Relaxed structures from a DFT study of SiO adsorbed on Si-terminated IrSi(011) (axes b < a < c)

They can include metastable forms and reference structures, such as a clean host or a free molecule. Learned potentials proposed many of the starting structures, and made any amorphous part.

A slab (Ir48OSi49), relaxed in rev-vdW-DF2 with the first 48 atoms held:
98
Lattice="13.176 0 0 -5.5698 11.9409 0 0 0 22.5" pbc="T T F"
Si 6.923 2.416 6
Si -0.296 2.818 6
Si 2.237 5.401 6
Si 8.194 5.803 6
Si -2.449 8.386 6
Si 3.507 8.788 6
Si 6.04 11.371 6
Si -1.179 11.774 6
Ir 0.398 0.6 6.788
Ir 4.62 2.107 6.788
Ir 8.888 3.585 6.788
Ir -0.066 5.092 6.788
Ir 4.201 6.571 6.788
Ir 8.423 8.078 6.788
Ir -0.485 9.556 6.788
Ir 3.737 11.063 6.788
Ir 6.696 0.194 7.05
Ir 10.963 1.672 7.05
Ir 2.009 3.179 7.05
Ir 6.277 4.657 7.05
Ir -2.677 6.164 7.05
Ir 1.59 7.643 7.05
Ir 5.812 9.15 7.05
Ir -3.096 10.628 7.05
Si 2.703 0.961 7.837
Si 8.66 1.364 7.837
Si 11.193 3.947 7.837
Si 3.973 4.349 7.837
Si 6.506 6.932 7.837
Si -0.713 7.334 7.837
Si 1.82 9.917 7.837
Si 7.777 10.319 7.837
Si 12.434 0.724 8.916
Si 5.215 1.126 8.916
Si 7.747 3.709 8.916
Si 0.528 4.111 8.916
Si 3.061 6.694 8.916
Si 9.018 7.096 8.916
Si -1.625 9.68 8.916
Si 4.331 10.082 8.916
Ir 10.131 0.415 9.704
Ir 1.222 1.894 9.704
Ir 5.444 3.401 9.704
Ir 9.712 4.879 9.704
Ir 0.758 6.386 9.704
Ir 5.025 7.864 9.704
Ir -3.929 9.371 9.704
Ir 0.339 10.849 9.704
Ir 7.526 1.505 9.908
Ir -1.383 2.979 9.917
Ir 2.835 4.487 9.911
Ir 7.114 5.964 9.913
Ir -1.844 7.477 9.916
Ir 2.433 8.954 9.916
Ir 6.642 10.463 9.914
Ir -2.261 11.925 9.905
Si 3.508 2.283 10.732
Si 4.818 5.633 10.734
Si 7.314 8.252 10.741
Si 0.141 8.623 10.747
Si 2.633 11.235 10.748
Si 9.473 2.66 10.809
Si -1.166 5.255 10.757
Si -4.552 11.613 10.752
Si 0.13 2.177 11.891
Si 6.153 2.541 11.864
Si 8.656 5.14 11.873
Si 1.494 5.501 11.889
Si 3.941 8.127 11.889
Si -3.208 8.498 11.885
Si -0.75 11.113 11.876
Si 5.274 11.493 11.886
Ir 6.871 0.325 12.575
Ir 10.981 1.904 12.611
Ir 2.202 3.289 12.618
Ir 6.388 4.86 12.635
Ir -2.492 6.287 12.61
Ir 1.648 7.843 12.589
Ir 5.978 9.272 12.605
Ir -3.061 10.833 12.599
Ir 4.22 1.359 12.737
Ir -0.451 4.363 12.828
Ir 3.738 5.846 12.812
Ir 8.027 7.343 12.79
Ir -0.967 8.878 12.815
Ir 3.334 10.332 12.819
Ir 7.506 11.873 12.812
Ir 8.401 2.918 13.085
Si 9.118 0.659 13.446
Si 1.895 1.085 13.419
Si -0.23 6.646 13.418
Si 5.68 7.059 13.416
Si 8.235 9.623 13.404
Si 1.007 10.043 13.419
Si 10.422 4.092 13.468
Si 4.428 3.62 13.62
Si 6.805 3.762 14.698
O 5.219 3.367 15.119

A slab (Ir48OSi49), relaxed in rev-vdW-DF2 with the first 48 atoms held:
98
Lattice="13.176 0 0 -5.5698 11.9409 0 0 0 22.5" pbc="T T F"
Si 6.923 2.416 6
Si -0.296 2.818 6
Si 2.237 5.401 6
Si 8.194 5.803 6
Si -2.449 8.386 6
Si 3.507 8.788 6
Si 6.04 11.371 6
Si -1.179 11.774 6
Ir 0.398 0.6 6.788
Ir 4.62 2.107 6.788
Ir 8.888 3.585 6.788
Ir -0.066 5.092 6.788
Ir 4.201 6.571 6.788
Ir 8.423 8.078 6.788
Ir -0.485 9.556 6.788
Ir 3.737 11.063 6.788
Ir 6.696 0.194 7.05
Ir 10.963 1.672 7.05
Ir 2.009 3.179 7.05
Ir 6.277 4.657 7.05
Ir -2.677 6.164 7.05
Ir 1.59 7.643 7.05
Ir 5.812 9.15 7.05
Ir -3.096 10.628 7.05
Si 2.703 0.961 7.837
Si 8.66 1.364 7.837
Si 11.193 3.947 7.837
Si 3.973 4.349 7.837
Si 6.506 6.932 7.837
Si -0.713 7.334 7.837
Si 1.82 9.917 7.837
Si 7.777 10.319 7.837
Si 12.434 0.724 8.916
Si 5.215 1.126 8.916
Si 7.747 3.709 8.916
Si 0.528 4.111 8.916
Si 3.061 6.694 8.916
Si 9.018 7.096 8.916
Si -1.625 9.68 8.916
Si 4.331 10.082 8.916
Ir 10.131 0.415 9.704
Ir 1.222 1.894 9.704
Ir 5.444 3.401 9.704
Ir 9.712 4.879 9.704
Ir 0.758 6.386 9.704
Ir 5.025 7.864 9.704
Ir -3.929 9.371 9.704
Ir 0.339 10.849 9.704
Ir 3.325 0.009 9.928
Ir -1.373 2.977 9.918
Ir 2.843 4.49 9.924
Ir 7.114 5.962 9.886
Ir -1.846 7.477 9.919
Ir 2.428 8.953 9.915
Ir 6.646 10.46 9.919
Ir 7.54 1.499 9.987
Si -1.168 5.255 10.747
Si 4.813 5.654 10.747
Si 0.139 8.627 10.738
Si 3.499 2.288 10.765
Si 9.515 2.66 10.767
Si 7.316 8.237 10.75
Si 2.636 11.214 10.759
Si -4.542 11.612 10.75
Si 6.13 2.538 11.769
Si 0.145 2.161 11.891
Si 8.608 5.107 11.896
Si 1.476 5.464 11.896
Si 3.932 8.119 11.89
Si -3.219 8.485 11.883
Si -0.707 11.116 11.892
Si 5.288 11.461 11.864
Ir 6.32 4.884 12.519
Ir 10.974 1.892 12.585
Ir -2.528 6.246 12.593
Ir 1.626 7.815 12.578
Ir 5.975 9.256 12.607
Ir -3.043 10.834 12.604
Ir 2.22 3.264 12.654
Ir 4.282 1.366 12.811
Ir -0.481 4.331 12.812
Ir 3.703 5.86 12.829
Ir 8.025 7.335 12.812
Ir -0.982 8.849 12.796
Ir 3.319 10.316 12.828
Ir 7.51 11.858 12.81
Ir 6.83 0.293 12.89
Ir 8.315 2.841 12.988
Si 9.214 0.615 13.448
Si 1.903 1.064 13.433
Si -0.264 6.614 13.394
Si 5.686 7.03 13.423
Si 8.241 9.616 13.403
Si 10.345 4.048 13.463
Si 0.997 9.964 13.477
Si 4.405 3.709 13.654
Si 6.336 2.177 14.281
O 5.256 3.203 15.075

A slab (Ir48OSi49), relaxed in rev-vdW-DF2 with the first 48 atoms held:
98
Lattice="13.176 0 0 -5.5698 11.9409 0 0 0 22.5" pbc="T T F"
Si 6.923 2.416 6
Si -0.296 2.818 6
Si 2.237 5.401 6
Si 8.194 5.803 6
Si -2.449 8.386 6
Si 3.507 8.788 6
Si 6.04 11.371 6
Si -1.179 11.774 6
Ir 0.398 0.6 6.788
Ir 4.62 2.107 6.788
Ir 8.888 3.585 6.788
Ir -0.066 5.092 6.788
Ir 4.201 6.571 6.788
Ir 8.423 8.078 6.788
Ir -0.485 9.556 6.788
Ir 3.737 11.063 6.788
Ir 6.696 0.194 7.05
Ir 10.963 1.672 7.05
Ir 2.009 3.179 7.05
Ir 6.277 4.657 7.05
Ir -2.677 6.164 7.05
Ir 1.59 7.643 7.05
Ir 5.812 9.15 7.05
Ir -3.096 10.628 7.05
Si 2.703 0.961 7.837
Si 8.66 1.364 7.837
Si 11.193 3.947 7.837
Si 3.973 4.349 7.837
Si 6.506 6.932 7.837
Si -0.713 7.334 7.837
Si 1.82 9.917 7.837
Si 7.777 10.319 7.837
Si 12.434 0.724 8.916
Si 5.215 1.126 8.916
Si 7.747 3.709 8.916
Si 0.528 4.111 8.916
Si 3.061 6.694 8.916
Si 9.018 7.096 8.916
Si -1.625 9.68 8.916
Si 4.331 10.082 8.916
Ir 10.131 0.415 9.704
Ir 1.222 1.894 9.704
Ir 5.444 3.401 9.704
Ir 9.712 4.879 9.704
Ir 0.758 6.386 9.704
Ir 5.025 7.864 9.704
Ir -3.929 9.371 9.704
Ir 0.339 10.849 9.704
Ir 7.52 1.499 9.885
Ir -1.375 2.978 9.916
Ir 2.833 4.491 9.915
Ir 7.115 5.962 9.916
Ir -1.837 7.497 9.934
Ir 2.435 8.944 9.906
Ir 6.639 10.456 9.909
Ir -2.275 11.919 9.972
Si 3.502 2.288 10.734
Si 9.503 2.645 10.736
Si -1.178 5.261 10.747
Si 4.818 5.637 10.739
Si 7.306 8.249 10.73
Si 0.177 8.621 10.711
Si 2.647 11.219 10.731
Si -4.562 11.595 10.756
Si 0.116 2.127 11.88
Si 6.125 2.489 11.868
Si 8.592 5.108 11.886
Si 1.437 5.49 11.887
Si 3.879 8.101 11.892
Si -3.288 8.512 11.867
Si -0.786 11.045 11.871
Si 5.264 11.439 11.894
Ir 6.847 0.271 12.487
Ir 10.984 1.822 12.576
Ir 2.157 3.275 12.6
Ir 6.287 4.824 12.585
Ir -2.559 6.226 12.585
Ir 1.56 7.833 12.602
Ir 5.942 9.232 12.579
Ir 4.192 1.329 12.758
Ir 8.365 2.853 12.795
Ir -0.496 4.317 12.802
Ir 3.676 5.853 12.793
Ir 7.98 7.315 12.783
Ir -1.086 8.747 12.753
Ir 3.279 10.281 12.808
Ir 7.539 11.815 12.833
Ir -2.994 10.787 13.023
Si 9.079 0.618 13.404
Si 4.415 3.603 13.411
Si 10.34 4.019 13.404
Si 5.646 7.014 13.408
Si 1.859 1.102 13.462
Si -0.279 6.581 13.455
Si 8.166 9.568 13.474
Si 0.973 10.022 13.581
Si -1.43 10.027 14.703
O 0.178 10.444 15.035
